Relaxed structures: F-43m BN(110) on Fm-3m PbSe(110)

3 cells of BN(110) on 1 of PbSe(110), with [1-1-2] along [1-10]; the film is strained by −1.7% and −1.7% in the plane and +0.5% along its normal. The learned potential PET-MAD placed the film on the substrate, for up to three pairs of terminations. DFT then relaxed up to 6 Å on each side of the interface, with the rest of the substrate held and the rest of the film rigid, and the same atoms of each slab alone.

The strained slab of F-43m BN(110) alone (33 B and 33 N atoms), relaxed in r2SCAN+rVV10:
66
Lattice="4.3452 0 0 0 6.145 0 0 0 25.92" pbc="T T F"
N 0.993 0.774 6.537
N 2.442 2.822 6.538
N 3.89 4.871 6.536
B 2.262 1.413 6.76
B 3.71 3.463 6.759
B 0.814 5.51 6.758
N 3.142 0.791 7.811
B 0.23 1.314 7.784
N 0.245 2.84 7.811
B 1.678 3.363 7.784
N 1.694 4.888 7.811
B 3.127 5.411 7.783
N 0.958 0.8 9.117
B 2.406 1.312 9.129
N 2.406 2.848 9.117
B 3.854 3.361 9.13
N 3.854 4.897 9.116
B 0.957 5.409 9.13
N 3.133 0.798 10.395
B 0.238 1.308 10.395
N 0.236 2.846 10.395
B 1.687 3.356 10.395
N 1.684 4.894 10.395
B 3.135 5.405 10.395
N 0.96 0.798 11.678
B 2.411 1.308 11.678
N 2.409 2.846 11.678
B 3.859 3.356 11.678
N 3.857 4.894 11.678
B 0.963 5.405 11.678
N 3.133 0.798 12.96
B 0.238 1.308 12.96
N 0.236 2.846 12.96
B 1.687 3.356 12.96
N 1.684 4.894 12.96
B 3.135 5.405 12.96
N 0.96 0.798 14.243
B 2.411 1.308 14.243
N 2.409 2.846 14.243
B 3.859 3.356 14.243
N 3.857 4.894 14.243
B 0.963 5.405 14.243
N 3.133 0.798 15.525
B 0.238 1.308 15.525
N 0.236 2.846 15.525
B 1.687 3.356 15.525
N 1.684 4.894 15.525
B 3.135 5.405 15.525
N 0.959 0.799 16.802
B 2.409 1.31 16.783
N 2.407 2.847 16.802
B 3.857 3.359 16.783
N 3.856 4.895 16.802
B 0.96 5.407 16.783
N 3.146 0.789 18.105
B 0.235 1.311 18.124
N 0.249 2.837 18.105
B 1.684 3.36 18.124
N 1.698 4.886 18.105
B 3.132 5.408 18.124
B 2.257 1.418 19.149
B 3.705 3.466 19.149
B 0.809 5.514 19.149
N 0.994 0.775 19.38
N 2.443 2.824 19.38
N 3.891 4.872 19.38
